Relaxed structures from a DFT study of Bi substituting for Cu at the Σ5 (210)[001] symmetric tilt grain boundary in fcc Cu; one Bi atom per 0.14 nm² of boundary, pulled along its normal at 0 K with the lateral lattice held, 30-site bicrystal 3.6 Å across at its narrowest with boundaries 12 Å apart

They can include metastable forms, forms that only their symmetry keeps from distorting, and reference structures, such as a clean host or a free molecule. Many lattices were held, and may come from another functional. Learned potentials proposed many of the starting structures, and made any amorphous part.

A periodic cell (2 Bi and 28 Cu atoms), relaxed in r2SCAN with the lattice held, which leaves a compressive stress of 14.6 GPa along z:
30
Lattice="3.5828 0 0 -1.7914 4.0057 0 0 0 24.735" pbc="T T T"
Bi 0.895 0.193 0.007
Cu 0.896 2.573 1.283
Cu 2.688 0.988 2.057
Cu -0.895 3.37 2.788
Cu 0.896 1.744 3.557
Cu 2.687 0.097 4.311
Cu -0.896 2.468 5.064
Cu 0.895 0.824 5.81
Cu 0.895 3.184 6.573
Cu 2.686 1.539 7.318
Cu -0.897 3.91 8.071
Cu 0.894 2.263 8.826
Cu 2.685 0.637 9.594
Cu -0.898 3.019 10.325
Cu 0.893 1.433 11.099
Bi 0.893 3.814 12.375
Cu 0.892 1.433 13.65
Cu -0.899 3.019 14.425
Cu 2.684 0.637 15.156
Cu 0.892 2.263 15.924
Cu -0.898 3.91 16.678
Cu 2.684 1.539 17.431
Cu 0.894 3.184 18.177
Cu 0.894 0.824 18.94
Cu -0.897 2.468 19.686
Cu 2.685 0.097 20.439
Cu 0.895 1.744 21.193
Cu -0.897 3.37 21.961
Cu 2.686 0.988 22.692
Cu 0.895 2.573 23.466

A periodic cell (2 Bi and 28 Cu atoms), relaxed in r2SCAN with the lattice held, which leaves a compressive stress of 7.3 GPa along z:
30
Lattice="3.5828 0 0 -1.7914 4.0057 0 0 0 25.4771" pbc="T T T"
Bi 0.894 0.096 0.007
Cu 0.893 2.476 1.335
Cu 2.684 0.891 2.145
Cu -0.899 3.285 2.884
Cu 0.892 1.679 3.668
Cu 2.684 0.047 4.448
Cu -0.899 2.437 5.221
Cu 0.893 0.809 5.983
Cu 0.892 3.186 6.771
Cu 2.684 1.559 7.533
Cu -0.899 3.949 8.306
Cu 0.892 2.317 9.086
Cu 2.683 0.712 9.869
Cu -0.899 3.106 10.61
Cu 0.893 1.522 11.418
Bi 0.893 3.905 12.745
Cu 0.894 1.524 14.072
Cu -0.897 3.109 14.882
Cu 2.685 0.714 15.621
Cu 0.894 2.319 16.405
Cu -0.897 3.952 17.185
Cu 2.685 1.563 17.958
Cu 0.895 3.19 18.72
Cu 0.895 0.813 19.508
Cu -0.896 2.44 20.27
Cu 2.686 0.051 21.044
Cu 0.895 1.683 21.824
Cu -0.896 3.288 22.607
Cu 2.686 0.893 23.348
Cu 0.895 2.478 24.157

A periodic cell (2 Bi and 28 Cu atoms), relaxed in r2SCAN with the lattice held, which leaves a compressive stress of 1.4 GPa along z:
30
Lattice="3.5828 0 0 -1.7914 4.0057 0 0 0 26.2191" pbc="T T T"
Bi 0.894 0.017 0.006
Cu 0.895 2.401 1.396
Cu 2.686 0.817 2.234
Cu -0.896 3.222 2.985
Cu 0.895 1.635 3.782
Cu 2.686 0.018 4.587
Cu -0.896 2.424 5.377
Cu 0.895 0.813 6.155
Cu 0.894 3.205 6.966
Cu 2.686 1.593 7.743
Cu -0.897 3.999 8.534
Cu 0.895 2.382 9.339
Cu 2.686 0.794 10.135
Cu -0.897 3.198 10.886
Cu 0.895 1.614 11.724
Bi 0.895 3.995 13.115
Cu 0.895 1.612 14.506
Cu -0.897 3.196 15.344
Cu 2.685 0.791 16.095
Cu 0.894 2.379 16.892
Cu -0.897 3.996 17.696
Cu 2.685 1.59 18.487
Cu 0.894 3.201 19.264
Cu 0.894 0.808 20.076
Cu -0.897 2.42 20.853
Cu 2.685 0.013 21.644
Cu 0.894 1.63 22.449
Cu -0.897 3.218 23.245
Cu 2.685 0.813 23.996
Cu 0.894 2.398 24.834

A periodic cell (2 Bi and 28 Cu atoms), relaxed in r2SCAN with the lattice held, which leaves a tensile stress of 3.0 GPa along z:
30
Lattice="3.5828 0 0 -1.7914 4.0057 0 0 0 26.9612" pbc="T T T"
Bi -0.895 3.979 0.004
Cu 0.899 2.356 1.478
Cu 2.69 0.77 2.332
Cu -0.892 3.18 3.098
Cu 0.899 1.602 3.907
Cu 0.899 4.001 4.728
Cu -0.892 2.411 5.537
Cu 0.899 0.809 6.33
Cu 0.898 3.212 7.157
Cu 2.689 1.61 7.949
Cu 0.898 0.02 8.759
Cu 0.897 2.419 9.58
Cu 2.688 0.841 10.389
Cu -0.894 3.25 11.156
Cu 0.897 1.663 12.009
Bi 2.689 0.039 13.485
Cu 0.895 1.66 14.961
Cu -0.896 3.246 15.814
Cu 2.687 0.836 16.581
Cu 0.895 2.415 17.39
Cu 0.896 0.016 18.211
Cu 2.687 1.606 19.02
Cu 0.896 3.208 19.813
Cu 0.897 0.806 20.64
Cu -0.894 2.407 21.433
Cu 0.897 3.997 22.241
Cu 0.897 1.599 23.063
Cu -0.894 3.177 23.872
Cu 2.689 0.768 24.638
Cu 0.898 2.355 25.492

A periodic cell (2 Bi and 28 Cu atoms), relaxed in r2SCAN with the lattice held, which leaves a tensile stress of 6.1 GPa along z:
30
Lattice="3.5828 0 0 -1.7914 4.0057 0 0 0 27.7032" pbc="T T T"
Bi -0.895 3.954 0.001
Cu 0.901 2.333 1.584
Cu 2.691 0.741 2.437
Cu -0.891 3.153 3.222
Cu 0.9 1.576 4.042
Cu 0.9 3.982 4.874
Cu -0.89 2.398 5.7
Cu 0.9 0.802 6.507
Cu 0.9 3.21 7.345
Cu 2.69 1.615 8.152
Cu 0.899 0.03 8.978
Cu 0.899 2.436 9.811
Cu 2.69 0.86 10.63
Cu -0.892 3.273 11.416
Cu 0.898 1.681 12.268
Bi 2.693 0.06 13.853
Cu 0.898 1.68 15.437
Cu -0.892 3.272 16.291
Cu 2.691 0.86 17.075
Cu 0.899 2.436 17.895
Cu 0.899 0.029 18.728
Cu 2.69 1.615 19.554
Cu 0.898 3.211 20.361
Cu 0.899 0.803 21.199
Cu -0.892 2.399 22.007
Cu 0.899 3.983 22.832
Cu 0.899 1.577 23.664
Cu -0.893 3.154 24.484
Cu 2.69 0.741 25.269
Cu 0.9 2.334 26.121

A periodic cell (2 Bi and 28 Cu atoms), relaxed in r2SCAN with the lattice held, which leaves a tensile stress of 8.5 GPa along z:
30
Lattice="3.5828 0 0 -1.7914 4.0057 0 0 0 28.4453" pbc="T T T"
Cu 0.901 2.32 1.701
Cu 2.691 0.721 2.552
Cu -0.892 3.135 3.354
Cu 0.899 1.559 4.183
Cu 0.9 3.97 5.025
Cu -0.891 2.389 5.864
Cu 0.9 0.797 6.685
Cu 0.899 3.209 7.533
Cu 2.69 1.617 8.353
Cu 0.899 0.036 9.192
Cu 0.9 2.447 10.034
Cu 2.691 0.87 10.863
Cu -0.892 3.285 11.665
Cu 0.897 1.686 12.516
Bi 2.692 0.073 14.22
Cu 0.895 1.688 15.923
Cu -0.894 3.287 16.774
Cu 2.688 0.873 17.576
Cu 0.897 2.449 18.404
Cu 0.896 0.039 19.247
Cu 2.687 1.62 20.086
Cu 0.896 3.212 20.906
Cu 0.897 0.8 21.754
Cu -0.894 2.392 22.575
Cu 0.897 3.973 23.414
Cu 0.897 1.563 24.256
Cu -0.894 3.139 25.085
Cu 2.688 0.725 25.888
Cu 0.899 2.323 26.738
Bi -0.896 3.935 28.442

A periodic cell (2 Bi and 28 Cu atoms), relaxed in r2SCAN with the lattice held, which leaves a tensile stress of 10.5 GPa along z:
30
Lattice="3.5828 0 0 -1.7914 4.0057 0 0 0 29.1874" pbc="T T T"
Cu 0.902 2.311 1.827
Cu 2.69 0.708 2.685
Cu -0.892 3.123 3.495
Cu 0.899 1.547 4.332
Cu 0.899 3.96 5.186
Cu -0.892 2.381 6.035
Cu 0.899 0.793 6.864
Cu 0.898 3.207 7.723
Cu 2.689 1.619 8.552
Cu 0.898 0.04 9.402
Cu 0.898 2.453 10.255
Cu 2.689 0.877 11.093
Cu -0.893 3.293 11.903
Cu 0.893 1.69 12.761
Bi 2.682 0.096 14.595
Cu 0.894 1.691 16.423
Cu -0.893 3.294 17.28
Cu 2.69 0.879 18.092
Cu 0.899 2.455 18.928
Cu 0.898 0.042 19.782
Cu 2.689 1.621 20.632
Cu 0.898 3.21 21.461
Cu 0.899 0.795 22.319
Cu -0.891 2.384 23.149
Cu 0.899 3.964 23.999
Cu 0.899 1.55 24.852
Cu -0.892 3.126 25.688
Cu 2.69 0.711 26.5
Cu 0.902 2.313 27.357
Bi -0.898 3.906 29.177

A periodic cell (2 Bi and 28 Cu atoms), relaxed in r2SCAN with the lattice held, which leaves a tensile stress of 11.3 GPa along z:
30
Lattice="3.5828 0 0 -1.7914 4.0057 0 0 0 29.5584" pbc="T T T"
Bi -0.872 3.873 0.028
Cu 0.911 2.301 1.891
Cu 2.697 0.699 2.753
Cu -0.884 3.115 3.569
Cu 0.906 1.539 4.409
Cu 0.907 3.954 5.267
Cu -0.884 2.377 6.121
Cu 0.907 0.791 6.955
Cu 0.905 3.206 7.818
Cu 2.696 1.62 8.651
Cu 0.905 0.043 9.505
Cu 0.906 2.458 10.364
Cu 2.697 0.882 11.205
Cu -0.885 3.298 12.017
Cu 0.902 1.696 12.881
Bi 2.678 0.13 14.779
Cu 0.887 1.696 16.67
Cu -0.901 3.3 17.533
Cu 2.681 0.884 18.346
Cu 0.892 2.459 19.187
Cu 0.89 0.044 20.045
Cu 2.681 1.622 20.898
Cu 0.891 3.208 21.732
Cu 0.891 0.793 22.596
Cu -0.899 2.378 23.429
Cu 0.891 3.956 24.281
Cu 0.891 1.541 25.142
Cu -0.9 3.117 25.983
Cu 2.682 0.702 26.792
Cu 0.896 2.304 27.657

A periodic cell (2 Bi and 28 Cu atoms), relaxed in PBEsol with the lattice held, which leaves a compressive stress of 14.6 GPa along z:
30
Lattice="3.5692 0 0 -1.7846 3.9905 0 0 0 24.6412" pbc="T T T"
Bi 0.888 0.174 -0.002
Cu 0.889 2.55 1.265
Cu 2.674 0.976 2.027
Cu -0.896 3.349 2.762
Cu 0.89 1.728 3.529
Cu 2.674 0.091 4.28
Cu -0.895 2.453 5.033
Cu 0.889 0.817 5.778
Cu 0.889 3.17 6.538
Cu 2.674 1.533 7.284
Cu -0.895 3.896 8.036
Cu 0.889 2.259 8.787
Cu 2.674 0.637 9.555
Cu -0.896 3.011 10.289
Cu 0.889 1.436 11.051
Bi 0.89 3.812 12.318
Cu 0.889 1.436 13.586
Cu -0.896 3.011 14.348
Cu 2.674 0.637 15.082
Cu 0.889 2.259 15.85
Cu -0.895 3.896 16.601
Cu 2.674 1.533 17.353
Cu 0.889 3.17 18.099
Cu 0.889 0.817 18.859
Cu -0.895 2.453 19.604
Cu 2.674 0.091 20.357
Cu 0.89 1.728 21.108
Cu -0.895 3.349 21.875
Cu 2.674 0.976 22.61
Cu 0.889 2.55 23.372

A periodic cell (2 Bi and 28 Cu atoms), relaxed in PBEsol with the lattice held, which leaves a compressive stress of 7.2 GPa along z:
30
Lattice="3.5692 0 0 -1.7846 3.9905 0 0 0 25.3805" pbc="T T T"
Bi 0.881 0.084 -0.001
Cu 0.881 2.46 1.317
Cu 2.667 0.886 2.116
Cu -0.903 3.273 2.858
Cu 0.882 1.672 3.641
Cu 2.666 0.049 4.419
Cu -0.903 2.431 5.19
Cu 0.881 0.811 5.951
Cu 0.881 3.18 6.737
Cu 2.665 1.561 7.498
Cu -0.904 3.943 8.269
Cu 0.881 2.319 9.047
Cu 2.665 0.718 9.829
Cu -0.904 3.104 10.572
Cu 0.881 1.529 11.37
Bi 0.881 3.905 12.688
Cu 0.881 1.529 14.006
Cu -0.904 3.104 14.805
Cu 2.666 0.718 15.547
Cu 0.881 2.319 16.33
Cu -0.903 3.941 17.108
Cu 2.665 1.56 17.879
Cu 0.881 3.179 18.641
Cu 0.881 0.809 19.426
Cu -0.903 2.428 20.188
Cu 2.666 0.046 20.959
Cu 0.882 1.668 21.738
Cu -0.903 3.269 22.519
Cu 2.666 0.883 23.262
Cu 0.882 2.458 24.061

A periodic cell (2 Bi and 28 Cu atoms), relaxed in PBEsol with the lattice held, which leaves a compressive stress of 1.1 GPa along z:
30
Lattice="3.5692 0 0 -1.7846 3.9905 0 0 0 26.1197" pbc="T T T"
Bi 0.88 0.008 0.001
Cu 0.881 2.383 1.382
Cu 2.665 0.809 2.209
Cu -0.904 3.204 2.963
Cu 0.881 1.619 3.759
Cu 2.665 0.01 4.56
Cu -0.904 2.406 5.349
Cu 0.881 0.802 6.126
Cu 0.88 3.185 6.934
Cu 2.665 1.58 7.711
Cu -0.904 3.977 8.5
Cu 0.88 2.367 9.301
Cu 2.664 0.781 10.098
Cu -0.905 3.177 10.85
Cu 0.88 1.605 11.679
Bi 0.881 3.982 13.06
Cu 0.881 1.606 14.442
Cu -0.904 3.18 15.269
Cu 2.665 0.785 16.023
Cu 0.88 2.37 16.819
Cu -0.904 3.978 17.62
Cu 2.665 1.581 18.41
Cu 0.88 3.186 19.187
Cu 0.882 0.801 19.994
Cu -0.904 2.406 20.771
Cu 2.666 0.009 21.561
Cu 0.882 1.619 22.362
Cu -0.903 3.204 23.157
Cu 2.666 0.809 23.911
Cu 0.881 2.383 24.739

A periodic cell (2 Bi and 28 Cu atoms), relaxed in PBEsol with the lattice held, which leaves a tensile stress of 3.5 GPa along z:
30
Lattice="3.5692 0 0 -1.7846 3.9905 0 0 0 26.8589" pbc="T T T"
Cu 0.879 2.335 1.459
Cu 2.663 0.758 2.301
Cu -0.906 3.159 3.07
Cu 0.879 1.583 3.879
Cu 0.879 3.974 4.697
Cu -0.906 2.39 5.504
Cu 0.879 0.795 6.297
Cu 0.878 3.19 7.121
Cu 2.662 1.595 7.914
Cu 0.878 0.01 8.721
Cu 0.878 2.402 9.539
Cu 2.662 0.825 10.348
Cu -0.907 3.225 11.117
Cu 0.878 1.648 11.959
Bi 2.665 0.035 13.424
Cu 0.878 1.647 14.889
Cu -0.906 3.224 15.731
Cu 2.663 0.823 16.5
Cu 0.879 2.4 17.309
Cu 0.879 0.008 18.127
Cu 2.663 1.592 18.934
Cu 0.879 3.187 19.727
Cu 0.88 0.792 20.551
Cu -0.904 2.387 21.344
Cu 0.88 3.971 22.151
Cu 0.88 1.579 22.969
Cu -0.905 3.156 23.778
Cu 2.664 0.755 24.547
Cu 0.88 2.333 25.389
Bi -0.908 3.946 26.854

A periodic cell (2 Bi and 28 Cu atoms), relaxed in PBEsol with the lattice held, which leaves a tensile stress of 6.7 GPa along z:
30
Lattice="3.5692 0 0 -1.7846 3.9905 0 0 0 27.5982" pbc="T T T"
Cu 0.884 2.318 1.56
Cu 2.668 0.734 2.403
Cu -0.901 3.138 3.19
Cu 0.883 1.564 4.011
Cu 0.883 3.962 4.84
Cu -0.901 2.382 5.664
Cu 0.883 0.792 6.472
Cu 0.882 3.192 7.307
Cu 2.666 1.603 8.115
Cu 0.882 0.023 8.939
Cu 0.882 2.421 9.768
Cu 2.666 0.847 10.589
Cu -0.903 3.25 11.376
Cu 0.881 1.666 12.22
Bi 2.669 0.059 13.789
Cu 0.88 1.668 15.358
Cu -0.904 3.252 16.202
Cu 2.665 0.848 16.989
Cu 0.881 2.422 17.809
Cu 0.881 0.025 18.639
Cu 2.665 1.604 19.463
Cu 0.881 3.194 20.27
Cu 0.882 0.793 21.106
Cu -0.902 2.383 21.914
Cu 0.882 3.962 22.737
Cu 0.882 1.564 23.567
Cu -0.902 3.138 24.388
Cu 2.667 0.734 25.176
Cu 0.883 2.319 26.019
Bi -0.906 3.926 27.588

A periodic cell (2 Bi and 28 Cu atoms), relaxed in PBEsol with the lattice held, which leaves a tensile stress of 9.2 GPa along z:
30
Lattice="3.5692 0 0 -1.7846 3.9905 0 0 0 28.3374" pbc="T T T"
Cu 0.886 2.304 1.671
Cu 2.668 0.714 2.514
Cu -0.9 3.121 3.318
Cu 0.884 1.547 4.149
Cu 0.884 3.949 4.988
Cu -0.9 2.372 5.826
Cu 0.883 0.787 6.646
Cu 0.882 3.19 7.493
Cu 2.667 1.605 8.313
Cu 0.882 0.029 9.15
Cu 0.883 2.431 9.99
Cu 2.667 0.857 10.821
Cu -0.902 3.263 11.625
Cu 0.881 1.672 12.468
Bi 2.669 0.072 14.152
Cu 0.881 1.672 15.838
Cu -0.902 3.263 16.682
Cu 2.667 0.857 17.486
Cu 0.883 2.43 18.317
Cu 0.883 0.028 19.156
Cu 2.667 1.604 19.993
Cu 0.883 3.189 20.814
Cu 0.884 0.786 21.66
Cu -0.9 2.371 22.48
Cu 0.885 3.947 23.318
Cu 0.884 1.545 24.158
Cu -0.9 3.119 24.988
Cu 2.669 0.713 25.792
Cu 0.885 2.303 26.635
Bi -0.905 3.902 28.323

A periodic cell (2 Bi and 28 Cu atoms), relaxed in PBEsol with the lattice held, which leaves a tensile stress of 11.3 GPa along z:
30
Lattice="3.5692 0 0 -1.7846 3.9905 0 0 0 29.0767" pbc="T T T"
Cu 0.884 2.293 1.795
Cu 2.665 0.699 2.64
Cu -0.904 3.106 3.455
Cu 0.88 1.533 4.295
Cu 0.881 3.937 5.145
Cu -0.903 2.364 5.994
Cu 0.88 0.782 6.825
Cu 0.88 3.188 7.681
Cu 2.663 1.606 8.512
Cu 0.879 0.032 9.36
Cu 0.88 2.437 10.211
Cu 2.664 0.863 11.05
Cu -0.905 3.271 11.866
Cu 0.876 1.677 12.711
Bi 2.661 0.1 14.521
Cu 0.877 1.679 16.334
Cu -0.904 3.272 17.179
Cu 2.664 0.864 17.994
Cu 0.88 2.438 18.834
Cu 0.88 0.033 19.685
Cu 2.664 1.606 20.533
Cu 0.881 3.188 21.364
Cu 0.881 0.782 22.22
Cu -0.902 2.364 23.052
Cu 0.882 3.938 23.9
Cu 0.881 1.533 24.75
Cu -0.903 3.106 25.589
Cu 2.666 0.699 26.406
Cu 0.885 2.292 27.251
Bi -0.899 3.869 29.056

A periodic cell (2 Bi and 28 Cu atoms), relaxed in PBEsol with the lattice held, which leaves a tensile stress of 12.9 GPa along z:
30
Lattice="3.5692 0 0 -1.7846 3.9905 0 0 0 29.8159" pbc="T T T"
Cu 0.881 2.289 1.926
Cu 2.663 0.694 2.784
Cu -0.906 3.102 3.6
Cu 0.878 1.529 4.449
Cu 0.878 3.935 5.309
Cu -0.906 2.364 6.165
Cu 0.878 0.784 7.005
Cu 0.877 3.193 7.871
Cu 2.661 1.613 8.711
Cu 0.877 0.042 9.567
Cu 0.877 2.448 10.427
Cu 2.662 0.875 11.276
Cu -0.907 3.282 12.092
Cu 0.874 1.687 12.951
Bi 2.647 0.167 14.898
Cu 0.872 1.681 16.832
Cu -0.909 3.274 17.69
Cu 2.66 0.866 18.507
Cu 0.876 2.439 19.357
Cu 0.876 0.032 20.216
Cu 2.66 1.603 21.073
Cu 0.876 3.182 21.913
Cu 0.877 0.774 22.778
Cu -0.907 2.352 23.618
Cu 0.877 3.923 24.475
Cu 0.877 1.517 25.334
Cu -0.907 3.09 26.183
Cu 2.662 0.682 27.002
Cu 0.881 2.276 27.858
Bi -0.893 3.797 29.781

A periodic cell (2 Bi and 28 Cu atoms), relaxed in RPBE with the lattice held, which leaves a compressive stress of 11.0 GPa along z:
30
Lattice="3.6801 0 0 -1.84 4.1144 0 0 0 25.4065" pbc="T T T"
Bi 0.916 0.178 0.003
Cu 0.917 2.629 1.315
Cu 2.757 1.006 2.103
Cu -0.923 3.452 2.857
Cu 0.917 1.78 3.645
Cu 2.757 0.092 4.421
Cu -0.923 2.527 5.195
Cu 0.917 0.84 5.964
Cu 0.917 3.266 6.746
Cu 2.757 1.579 7.514
Cu -0.923 4.014 8.288
Cu 0.917 2.326 9.065
Cu 2.757 0.654 9.852
Cu -0.923 3.1 10.607
Cu 0.917 1.477 11.395
Bi 0.918 3.927 12.706
Cu 0.918 1.477 14.018
Cu -0.923 3.1 14.806
Cu 2.757 0.655 15.56
Cu 0.917 2.326 16.347
Cu -0.923 4.015 17.124
Cu 2.757 1.579 17.898
Cu 0.917 3.266 18.666
Cu 0.917 0.84 19.449
Cu -0.923 2.527 20.218
Cu 2.757 0.092 20.991
Cu 0.917 1.78 21.768
Cu -0.924 3.451 22.555
Cu 2.757 1.006 23.309
Cu 0.916 2.629 24.098

A periodic cell (2 Bi and 28 Cu atoms), relaxed in RPBE with the lattice held, which leaves a compressive stress of 5.5 GPa along z:
30
Lattice="3.6801 0 0 -1.84 4.1144 0 0 0 26.1687" pbc="T T T"
Bi 0.916 0.08 0.002
Cu 0.916 2.532 1.368
Cu 2.756 0.909 2.192
Cu -0.924 3.368 2.955
Cu 0.916 1.717 3.758
Cu 2.756 0.044 4.562
Cu -0.924 2.499 5.355
Cu 0.916 0.832 6.141
Cu 0.915 3.275 6.949
Cu 2.756 1.607 7.734
Cu -0.924 4.063 8.527
Cu 0.916 2.389 9.332
Cu 2.756 0.739 10.133
Cu -0.924 3.197 10.896
Cu 0.916 1.573 11.721
Bi 0.916 4.023 13.086
Cu 0.916 1.572 14.451
Cu -0.924 3.194 15.276
Cu 2.756 0.735 16.039
Cu 0.915 2.386 16.842
Cu -0.924 4.058 17.646
Cu 2.756 1.603 18.439
Cu 0.916 3.271 19.224
Cu 0.916 0.828 20.033
Cu -0.924 2.496 20.818
Cu 2.756 0.041 21.611
Cu 0.916 1.714 22.415
Cu -0.924 3.365 23.217
Cu 2.756 0.907 23.98
Cu 0.916 2.53 24.805

A periodic cell (2 Bi and 28 Cu atoms), relaxed in RPBE with the lattice held, which leaves a compressive stress of 0.9 GPa along z:
30
Lattice="3.6801 0 0 -1.84 4.1144 0 0 0 26.9309" pbc="T T T"
Cu 0.918 2.451 1.431
Cu 2.758 0.829 2.283
Cu -0.921 3.297 3.058
Cu 0.919 1.661 3.874
Cu 2.759 0.001 4.702
Cu -0.922 2.472 5.513
Cu 0.919 0.817 6.314
Cu 0.918 3.276 7.146
Cu 2.758 1.622 7.947
Cu -0.922 4.093 8.759
Cu 0.917 2.434 9.586
Cu 2.758 0.799 10.402
Cu -0.922 3.266 11.177
Cu 0.918 1.642 12.03
Bi 0.918 4.094 13.462
Cu 0.918 1.641 14.895
Cu -0.922 3.264 15.748
Cu 2.758 0.796 16.523
Cu 0.918 2.432 17.34
Cu -0.922 4.091 18.168
Cu 2.758 1.62 18.979
Cu 0.918 3.275 19.78
Cu 0.919 0.816 20.612
Cu -0.922 2.47 21.413
Cu 0.919 4.113 22.224
Cu 0.918 1.658 23.052
Cu -0.921 3.293 23.868
Cu 2.759 0.825 24.643
Cu 0.918 2.45 25.495
Bi -0.923 4.113 26.928

A periodic cell (2 Bi and 28 Cu atoms), relaxed in RPBE with the lattice held, which leaves a tensile stress of 2.6 GPa along z:
30
Lattice="3.6801 0 0 -1.84 4.1144 0 0 0 27.6931" pbc="T T T"
Bi -0.926 4.066 -0.001
Cu 0.917 2.406 1.517
Cu 2.757 0.779 2.385
Cu -0.922 3.252 3.175
Cu 0.917 1.626 4.006
Cu 0.917 4.091 4.851
Cu -0.923 2.457 5.68
Cu 0.917 0.812 6.497
Cu 0.916 3.281 7.346
Cu 2.756 1.636 8.163
Cu 0.916 0.002 8.993
Cu 0.916 2.468 9.838
Cu 2.755 0.841 10.668
Cu -0.925 3.315 11.459
Cu 0.915 1.687 12.326
Bi 2.757 0.027 13.845
Cu 0.914 1.687 15.364
Cu -0.925 3.314 16.231
Cu 2.754 0.841 17.022
Cu 0.915 2.467 17.852
Cu 0.915 0.002 18.697
Cu 2.755 1.636 19.527
Cu 0.915 3.281 20.345
Cu 0.916 0.812 21.192
Cu -0.924 2.456 22.01
Cu 0.916 4.09 22.84
Cu 0.916 1.625 23.685
Cu -0.923 3.251 24.515
Cu 2.757 0.777 25.305
Cu 0.917 2.404 26.173

A periodic cell (2 Bi and 28 Cu atoms), relaxed in RPBE with the lattice held, which leaves a tensile stress of 5.0 GPa along z:
30
Lattice="3.6801 0 0 -1.84 4.1144 0 0 0 28.4553" pbc="T T T"
Cu 0.915 2.394 1.619
Cu 2.754 0.758 2.487
Cu -0.926 3.235 3.298
Cu 0.913 1.61 4.14
Cu 0.913 4.082 4.997
Cu -0.926 2.452 5.844
Cu 0.913 0.812 6.677
Cu 0.912 3.286 7.537
Cu 2.751 1.647 8.37
Cu 0.912 0.018 9.217
Cu 0.912 2.489 10.074
Cu 2.751 0.865 10.916
Cu -0.929 3.343 11.726
Cu 0.91 1.707 12.595
Bi 2.756 0.053 14.223
Cu 0.911 1.71 15.848
Cu -0.927 3.346 16.716
Cu 2.753 0.87 17.527
Cu 0.913 2.494 18.37
Cu 0.913 0.023 19.226
Cu 2.753 1.652 20.073
Cu 0.914 3.291 20.907
Cu 0.915 0.817 21.766
Cu -0.925 2.456 22.6
Cu 0.915 4.085 23.446
Cu 0.915 1.614 24.303
Cu -0.925 3.237 25.146
Cu 2.755 0.76 25.956
Cu 0.917 2.396 26.825
Bi -0.93 4.051 28.45

A periodic cell (2 Bi and 28 Cu atoms), relaxed in RPBE with the lattice held, which leaves a tensile stress of 6.9 GPa along z:
30
Lattice="3.6801 0 0 -1.84 4.1144 0 0 0 29.2175" pbc="T T T"
Cu 0.911 2.385 1.736
Cu 2.749 0.742 2.604
Cu -0.931 3.223 3.432
Cu 0.91 1.598 4.284
Cu 0.909 4.074 5.153
Cu -0.93 2.447 6.015
Cu 0.909 0.811 6.861
Cu 0.908 3.288 7.733
Cu 2.747 1.652 8.578
Cu 0.907 0.025 9.44
Cu 0.908 2.5 10.308
Cu 2.747 0.876 11.161
Cu -0.933 3.356 11.989
Cu 0.904 1.713 12.857
Bi 2.752 0.068 14.602
Cu 0.906 1.713 16.348
Cu -0.931 3.356 17.216
Cu 2.749 0.877 18.044
Cu 0.91 2.5 18.896
Cu 0.91 0.025 19.764
Cu 2.749 1.652 20.626
Cu 0.91 3.288 21.472
Cu 0.911 0.811 22.344
Cu -0.928 2.447 23.19
Cu 0.911 4.074 24.051
Cu 0.911 1.599 24.92
Cu -0.929 3.221 25.772
Cu 2.751 0.742 26.599
Cu 0.913 2.385 27.469
Bi -0.934 4.031 29.21

A periodic cell (2 Bi and 28 Cu atoms), relaxed in RPBE with the lattice held, which leaves a tensile stress of 8.5 GPa along z:
30
Lattice="3.6801 0 0 -1.84 4.1144 0 0 0 29.9797" pbc="T T T"
Cu 0.921 2.383 1.857
Cu 2.755 0.736 2.733
Cu -0.923 3.218 3.571
Cu 0.915 1.595 4.434
Cu 0.917 4.072 5.314
Cu -0.923 2.448 6.188
Cu 0.916 0.814 7.044
Cu 0.915 3.293 7.928
Cu 2.753 1.66 8.786
Cu 0.914 0.036 9.659
Cu 0.914 2.513 10.539
Cu 2.754 0.891 11.402
Cu -0.926 3.371 12.239
Cu 0.91 1.725 13.116
Bi 2.752 0.105 14.983
Cu 0.913 1.728 16.848
Cu -0.923 3.374 17.725
Cu 2.757 0.894 18.562
Cu 0.918 2.516 19.425
Cu 0.917 0.039 20.305
Cu 2.757 1.663 21.179
Cu 0.917 3.296 22.036
Cu 0.918 0.818 22.92
Cu -0.92 2.451 23.777
Cu 0.919 4.075 24.651
Cu 0.918 1.598 25.531
Cu -0.92 3.221 26.394
Cu 2.759 0.739 27.232
Cu 0.923 2.386 28.108
Bi -0.913 4.009 29.969

A periodic cell (2 Bi and 28 Cu atoms), relaxed in RPBE with the lattice held, which leaves a tensile stress of 9.2 GPa along z:
30
Lattice="3.6801 0 0 -1.84 4.1144 0 0 0 30.3608" pbc="T T T"
Cu 0.926 2.385 1.928
Cu 2.762 0.738 2.814
Cu -0.917 3.217 3.65
Cu 0.922 1.596 4.518
Cu 0.923 4.073 5.402
Cu -0.916 2.45 6.281
Cu 0.923 0.819 7.143
Cu 0.922 3.297 8.031
Cu 2.761 1.667 8.893
Cu 0.922 0.043 9.771
Cu 0.923 2.522 10.656
Cu 2.762 0.899 11.522
Cu -0.918 3.38 12.365
Cu 0.919 1.734 13.246
Bi 2.759 0.131 15.143
Cu 0.913 1.726 17.103
Cu -0.923 3.373 17.988
Cu 2.756 0.893 18.825
Cu 0.917 2.515 19.692
Cu 0.917 0.036 20.58
Cu 2.756 1.659 21.457
Cu 0.917 3.29 22.318
Cu 0.917 0.811 23.209
Cu -0.923 2.443 24.069
Cu 0.917 4.065 24.949
Cu 0.917 1.586 25.832
Cu -0.922 3.208 26.7
Cu 2.757 0.727 27.543
Cu 0.921 2.373 28.423
Bi -0.915 3.974 30.302
